Relaxed point defects in AsGaGe2Hg8Te16 (P-4)

Each is one defect in a periodic cell, named by the atoms that it adds and removes. Nearby atoms may have rearranged, and its site needn't be the most stable one. Unless it was free, the lattice is the bulk crystal's, which may come from another functional.

One interstitial Cu atom (As2CuGa2Ge4Hg16Te32), relaxed in r2SCAN+rVV10 with the lattice free:
57
Lattice="-8.7116 -8.7011 0.0043 0.0001 8.7068 -12.1254 17.4381 17.3989 -24.2618" pbc="T T T"
Hg 15.406 23.892 -33.515
Te 13.382 19.395 -31.982
Te 9.035 15.101 -31.911
Ge 8.745 13.089 -30.283
Hg 13.123 21.637 -30.217
Te 11.054 17.677 -28.725
Te 6.753 13.336 -28.605
Hg 10.927 15.231 -27.271
Hg 15.187 19.538 -27.249
Te 9.013 10.676 -25.967
Te 8.37 15.306 -26.045
Te 4.045 11.046 -25.907
Te 13.363 15.091 -25.909
Hg 13.175 17.424 -24.385
Hg 8.6 13.024 -24.336
As 8.72 17.318 -24.269
Te 10.961 13.216 -22.751
Te 6.368 12.73 -22.658
Te 2.165 8.639 -22.61
Te 6.724 9.017 -22.61
Cu 2.177 6.544 -21.204
Hg 10.885 10.884 -21.169
Te 4.662 10.703 -19.863
Te 4.274 6.577 -19.771
Te 8.43 11.052 -19.801
Te 0.103 6.457 -19.733
Ge 0.053 4.349 -18.164
Hg -4.304 4.358 -18.168
Ge 4.335 8.7 -18.216
Hg 8.708 8.72 -18.181
Te 6.364 8.418 -16.607
Te 2.342 8.972 -16.568
Te 2.044 4.051 -16.508
Te -1.961 4.625 -16.514
Hg 2.224 6.527 -15.097
Hg 6.463 10.841 -15.127
Te 0.268 1.958 -13.797
Te -0.319 6.624 -13.834
Te -4.661 2.344 -13.74
Te 4.649 6.402 -13.736
Hg 4.354 8.726 -12.178
Hg -0.008 4.288 -12.12
Ga 4.331 4.353 -12.143
As 0.037 8.663 -12.142
Te 2.291 4.699 -10.55
Te -2.021 0.322 -10.455
Te -2.333 4.047 -10.514
Te -6.648 -0.287 -10.431
Hg 6.437 6.489 -9.291
Hg 2.158 2.412 -8.974
Te -4.658 -2.042 -7.727
Te -0.313 2.376 -7.653
Ge -4.371 -0.028 -6.089
Hg -0.012 0.118 -5.978
Te -2.36 -0.292 -4.452
Te -6.662 -4.646 -4.418
Ga -4.334 -4.319 -0.018
